Relaxed structures: TaPd3

In TaPd3, one Pd atom in 24 (site 4 of 4) was replaced by Ni or Cu. All runs used one cell of 32 atoms, in which the atoms and the lattice relaxed.

TaPd3 (P21/m), relaxed in PBEsol:
{"group": "P2_1/m", "cell": {"a": 4.833, "b": 5.468, "c": 9.208, "beta": 100.66}, "sites": [["Pd", "2e", 0.1114, 0.25, 0.3754], ["Pd", "2e", 0.2953, 0.25, 0.8728], ["Pd", "4f", 0.2064, 0.5007, 0.1236], ["Pd", "4f", 0.3806, 0.001, 0.6255], ["Ta", "2e", 0.1173, 0.75, 0.3771], ["Ta", "2e", 0.291, 0.75, 0.8736]]}

Ni substituting for Pd (site 4 of 4) in TaPd3 (P21/m), 1 in 24, relaxed in r2SCAN:
32
Lattice="-4.8463 5.4813 -0.0003 -4.8471 -5.482 0.0074 3.1486 -0.0061 9.0807" pbc="T T T"
Pd -4.06 -2.74 1.117
Pd -8.895 0.003 1.125
Pd -4.057 0.009 1.125
Pd -4.054 2.74 1.119
Ta -6.47 -1.368 1.154
Ta -1.628 -1.366 1.154
Pd -6.497 1.382 1.171
Pd -1.642 1.372 1.155
Pd -2.51 -2.746 3.447
Pd -4.935 -1.389 3.434
Pd -0.11 -1.373 3.411
Pd -7.32 0 3.408
Pd -2.482 0.013 3.409
Ta -4.921 1.372 3.433
Pd -2.483 2.738 3.396
Ta -0.058 1.391 3.456
Ni -4.087 -2.746 5.693
Ta -6.439 -1.405 5.662
Ta -1.658 -1.397 5.66
Pd -4.06 -0.049 5.683
Pd 0.791 0.013 5.679
Pd -6.466 1.37 5.68
Pd -1.56 1.387 5.678
Pd -4.064 2.734 5.679
Pd -2.507 -2.745 7.926
Pd -4.888 -1.4 7.901
Pd -0.054 -1.374 7.921
Ta -4.92 1.367 7.934
Ta -0.054 1.381 7.906
Pd -2.492 -0.005 7.961
Pd 2.365 -0.015 7.961
Pd -2.497 2.738 7.967

Ni substituting for Pd (site 4 of 4) in TaPd3 (P21/m), 1 in 24, relaxed in PBEsol:
32
Lattice="-4.8212 5.453 0.0022 -4.8215 -5.4533 0.0074 3.1298 -0.0042 9.0242" pbc="T T T"
Pd -4.04 -2.727 1.112
Ta -6.436 -1.362 1.148
Ta -1.62 -1.36 1.147
Pd -8.85 0.002 1.122
Pd -4.037 0.009 1.119
Pd -4.034 2.726 1.115
Pd -6.464 1.373 1.165
Pd -1.634 1.364 1.15
Pd -2.496 -2.731 3.422
Pd -4.905 -1.382 3.417
Pd -0.105 -1.365 3.394
Pd -7.284 0.001 3.389
Pd -2.471 0.013 3.389
Ta -4.896 1.364 3.41
Ta -0.058 1.381 3.428
Pd -2.471 2.723 3.377
Ta -6.411 -1.391 5.633
Ta -1.65 -1.385 5.629
Pd -4.04 -0.044 5.649
Pd 0.784 0.013 5.644
Pd -6.441 1.367 5.644
Pd -1.559 1.381 5.64
Pd -4.044 2.722 5.647
Ni -4.064 -2.729 5.658
Pd -2.495 -2.728 7.88
Pd -4.864 -1.389 7.855
Pd -0.056 -1.365 7.871
Pd -2.48 -0.003 7.912
Pd 2.351 -0.012 7.91
Ta -4.897 1.361 7.887
Ta -0.057 1.375 7.86
Pd -2.484 2.726 7.917

Cu substituting for Pd (site 4 of 4) in TaPd3 (P21/m), 1 in 24, relaxed in r2SCAN:
32
Lattice="-4.8653 5.4772 0.002 -4.8488 -5.4626 0.0076 3.153 -0.0094 9.1069" pbc="T T T"
Pd -4.07 -2.737 1.124
Pd -8.918 0.008 1.121
Pd -4.076 0.004 1.135
Pd -4.071 2.733 1.123
Ta -6.487 -1.362 1.159
Ta -1.633 -1.37 1.162
Pd -6.519 1.385 1.173
Pd -1.658 1.365 1.153
Pd -4.96 -1.396 3.45
Pd -0.11 -1.375 3.408
Pd -7.345 0.012 3.416
Pd -2.492 0.011 3.426
Ta -4.942 1.365 3.442
Ta -0.082 1.353 3.41
Pd -2.5 2.731 3.406
Pd -2.518 -2.732 3.458
Cu -4.028 -2.736 5.714
Ta -6.502 -1.33 5.68
Ta -1.605 -1.345 5.678
Pd -4.058 -0.042 5.701
Pd 0.795 0.04 5.698
Pd -6.464 1.394 5.701
Pd -1.534 1.434 5.702
Pd -4.069 2.745 5.699
Pd -4.91 -1.403 7.922
Pd -2.512 -2.732 7.951
Pd -0.05 -1.375 7.956
Pd -2.503 -0.002 7.981
Pd 2.367 -0.013 7.983
Ta -4.934 1.367 7.956
Ta -0.08 1.35 7.98
Pd -2.51 2.738 7.994

Cu substituting for Pd (site 4 of 4) in TaPd3 (P21/m), 1 in 24, relaxed in PBEsol:
32
Lattice="-4.8356 5.4483 0.0028 -4.8232 -5.4372 0.0075 3.1344 -0.0074 9.0511" pbc="T T T"
Pd -4.047 -2.724 1.118
Pd -8.868 0.006 1.117
Pd -4.05 0.004 1.127
Pd -1.646 1.36 1.148
Pd -4.047 2.719 1.119
Ta -6.45 -1.356 1.151
Ta -1.623 -1.363 1.154
Pd -6.48 1.375 1.165
Pd -2.501 -2.717 3.433
Pd -4.927 -1.387 3.427
Pd -0.102 -1.366 3.392
Pd -7.304 0.012 3.396
Pd -2.478 0.011 3.404
Ta -4.911 1.359 3.419
Ta -0.077 1.35 3.388
Pd -2.483 2.718 3.386
Ta -6.467 -1.33 5.649
Ta -1.6 -1.341 5.647
Cu -4.012 -2.726 5.679
Pd -4.038 -0.043 5.667
Pd 0.788 0.036 5.664
Pd -6.436 1.383 5.664
Pd -1.538 1.418 5.663
Pd -4.047 2.727 5.666
Pd -2.498 -2.718 7.905
Pd -4.883 -1.393 7.878
Pd -0.051 -1.369 7.908
Pd -2.489 -0.003 7.932
Pd 2.352 -0.011 7.935
Ta -0.08 1.345 7.931
Ta -4.906 1.359 7.908
Pd -2.492 2.724 7.943
